Relaxed surfaces of TiMoC2 (R-3m)

Miller indices refer to the conventional cell with roughly a = 3.1 Å, c = 15.1 Å. A slab's termination, or an adsorbate's site, needn't be the most stable one. Unless it was free, the lattice is the bulk crystal's, which may come from another functional.

A (10-14) slab (14 C, 7 Mo and 7 Ti atoms), relaxed in r2SCAN:
28
Lattice="3.0521 0 0 0 6.1512 0 0 0 27.7178" pbc="T T F"
C 0 0.021 7.342
C 0 3.06 7.307
Ti 1.526 4.612 7.447
Mo 1.526 1.541 7.544
C 1.526 1.506 9.51
C 1.526 4.619 9.485
Mo 0 3.114 9.573
Ti 0 6.074 9.589
Ti 1.526 1.512 11.691
C 0 3.027 11.715
Mo 1.526 4.577 11.679
C 0 6.145 11.701
C 1.526 1.505 13.856
Ti 0 3.029 13.859
C 1.526 4.552 13.862
Mo 0 6.104 13.859
Mo 1.526 1.481 16.038
C 0 3.03 16.003
Ti 1.526 4.545 16.027
C 0 6.064 16.016
Mo 0 2.943 18.145
Ti 0 6.134 18.129
C 1.526 1.439 18.233
C 1.526 4.551 18.207
Mo 1.526 4.517 20.173
Ti 1.526 1.445 20.271
C 0 2.998 20.411
C 0 6.036 20.376
